Relaxed structures from a DFT study of these cases:
- a (111) superlattice of perovskite SrTiO3 and LaScO3; 2 and 2 cation planes in turn, stress-free
- perovskite LaScO3; stress-free

They can include metastable forms, forms that only their symmetry keeps from distorting, and reference structures, such as a clean host or a free molecule. Many lattices were held, and may come from another functional. Learned potentials proposed many of the starting structures, and made any amorphous part.

A crystal, started in the perovskite structure (4 La, 24 O, 4 Sc, 4 Sr and 4 Ti atoms), loosely relaxed in PBEsol with the lattice free:
40
Lattice="3.9556 -3.9706 0.0136 3.9301 3.9179 7.9199 -3.9527 -3.9949 7.9697" pbc="T T T"
Sr 0.031 -0.017 0.05
O 2.295 -3.886 1.98
Ti 1.937 -2.047 1.974
O 1.77 0.004 2.051
O 0.101 -2.244 2.294
O 5.59 -1.863 3.883
La 3.89 -0.093 3.942
Sr 0.033 -4 4.042
Sr 3.942 -3.988 3.957
O 2.275 -2.008 3.999
O 0.028 -1.731 5.749
Ti 1.929 -2.056 5.939
Sc 5.917 -2.011 5.938
O 2.33 -0.097 5.85
O 1.771 -3.979 6.042
O -1.659 -3.898 5.958
Ti -2.018 -2.06 5.952
O 5.443 -0.026 5.991
O 0.102 -6.227 6.286
O 3.87 -2.316 6.321
La 3.907 -0.035 7.845
Sr -0.012 -4 7.935
O 1.636 -1.875 7.861
La -0.064 -0.106 7.92
O 2.374 1.821 7.913
O -1.679 -2.02 7.977
O 5.623 1.947 8.01
O 3.939 -1.672 9.509
O 0.029 -5.714 9.741
O 2.332 -4.079 9.842
Ti -2.025 -2.068 9.917
Sc 1.963 -2.023 9.916
Sc 5.92 -2.021 9.921
O 1.489 -0.038 9.969
O -0.084 -2.328 10.299
La 3.909 -4.018 11.837
O 2.375 -2.162 11.905
O 5.624 -2.035 12.002
O -0.015 -1.684 13.487
Sc 1.966 -2.033 13.899

A crystal, started in the perovskite structure (4 La, 24 O, 4 Sc, 4 Sr and 4 Ti atoms), relaxed in PBEsol with the lattice free:
40
Lattice="3.9587 -3.9622 -0.0011 3.9652 3.9709 7.9106 -3.9682 -3.9695 7.9114" pbc="T T T"
O 1.703 -1.744 0.057
Ti 1.938 -1.999 1.925
O 0.08 -2.195 2.191
O 1.837 0.025 2.213
O 2.259 -2.143 3.926
Sr -0.093 -0.095 3.893
La 3.78 -0.124 3.889
O 1.788 -5.618 4.012
O 1.785 -0.08 5.565
O 0.001 -2.165 5.684
Ti 1.93 -5.925 5.855
Ti 1.9 -1.979 5.886
Sc 1.984 1.978 5.897
O 0.111 -5.677 6.206
O 2.232 -3.915 6.163
O 3.885 -1.757 6.215
O 6.161 0.005 6.273
La 4.003 -3.851 7.835
O 1.607 -1.717 7.801
La 4.124 0.094 7.835
Sr 0.112 -7.747 7.906
Sr 0.085 -3.877 7.896
O -1.735 -2.174 7.92
O 2.224 1.489 7.873
O 3.965 -1.678 9.382
O 2.319 -4.022 9.578
O 6.155 0.104 9.575
O 0.035 -5.718 9.675
Ti 1.965 -5.947 9.813
Sc 1.991 -1.966 9.86
Sc 5.94 -1.972 9.859
O -0.068 -2.252 10.234
O 1.604 0.007 10.213
O 1.734 -5.548 11.764
O 2.443 -2.25 11.832
La -0.1 -0.162 11.843
Sr 3.859 -0.028 11.863
O 0.016 -2.238 13.408
O 1.743 0.108 13.559
Sc 2.028 -1.965 13.814

A crystal, started in the perovskite structure (4 La, 24 O, 4 Sc, 4 Sr and 4 Ti atoms), relaxed in r2SCAN+rVV10 with the lattice free:
40
Lattice="3.9741 -3.978 -0.0011 3.969 3.9751 7.9313 -3.9733 -3.9751 7.9335" pbc="T T T"
O 1.728 -1.751 0.061
O 2.19 -3.876 1.686
Ti 1.949 -2.005 1.929
O 0.088 -2.184 2.191
O 1.851 0.024 2.209
Sr 3.892 -4.058 3.902
O 2.258 -2.149 3.939
La 3.815 -0.111 3.899
O 1.798 -5.655 4.026
O 1.811 -0.084 5.593
O 0.006 -2.152 5.708
Ti 1.945 -5.944 5.875
Ti 1.91 -1.987 5.894
Sc 1.986 1.98 5.911
O 0.119 -5.721 6.21
O 2.221 -3.933 6.171
O 3.895 -1.791 6.219
O 6.151 -0.005 6.278
O 1.635 -1.724 7.819
Sr 0.109 -7.79 7.928
Sr 0.073 -3.9 7.911
La 4.008 -3.886 7.857
O -1.741 -2.169 7.939
La 4.11 0.074 7.859
O 2.229 1.516 7.896
O 3.977 -1.698 9.433
O 2.306 -4.04 9.609
O 0.04 -5.746 9.704
Ti 1.974 -5.968 9.839
Sc 1.994 -1.977 9.883
Sc 5.961 -1.98 9.889
O -0.069 -2.242 10.24
O 1.626 0.006 10.229
O 1.747 -5.588 11.792
O 2.419 -2.266 11.864
La -0.084 -0.139 11.879
Sr 3.88 -0.028 11.89
O 0.018 -2.22 13.457
O 1.771 0.105 13.609
Sc 2.034 -1.972 13.857

A crystal, started in the perovskite structure (4 La, 24 O, 4 Sc, 4 Sr and 4 Ti atoms), relaxed in LDA with the lattice free:
40
Lattice="3.9262 -3.931 -0.0013 3.9247 3.9322 7.8363 -3.9306 -3.9328 7.8395" pbc="T T T"
O 1.687 -1.725 0.056
Ti 1.932 -1.979 1.912
O 0.08 -2.182 2.173
O 1.818 0.021 2.192
O 2.242 -2.131 3.888
Sr -0.094 -0.101 3.855
La 3.757 -0.119 3.86
O 1.766 -5.577 3.972
O 1.766 -0.081 5.512
O -0.003 -2.146 5.628
Ti 1.926 -5.873 5.81
Ti 1.889 -1.967 5.828
Sc 1.962 1.958 5.841
O 2.211 -3.887 6.099
O 0.11 -5.632 6.153
O 3.849 -1.744 6.151
O 6.105 0 6.208
O 1.597 -1.711 7.727
Sr 0.117 -7.681 7.832
Sr 0.086 -3.845 7.823
La 3.973 -3.823 7.768
O -1.715 -2.151 7.84
La 4.087 0.095 7.769
O 2.196 1.478 7.799
O 3.929 -1.675 9.3
O 2.289 -3.991 9.493
O 6.102 0.095 9.481
O 0.032 -5.67 9.584
Ti 1.951 -5.898 9.727
Sc 1.971 -1.953 9.766
Sc 5.891 -1.956 9.771
O -0.07 -2.229 10.133
O 1.589 0.004 10.108
O 1.723 -5.513 11.654
O 2.405 -2.231 11.723
La -0.093 -0.149 11.743
Sr 3.82 -0.037 11.752
O 0.014 -2.219 13.292
O 1.725 0.102 13.437
Sc 2.01 -1.945 13.693
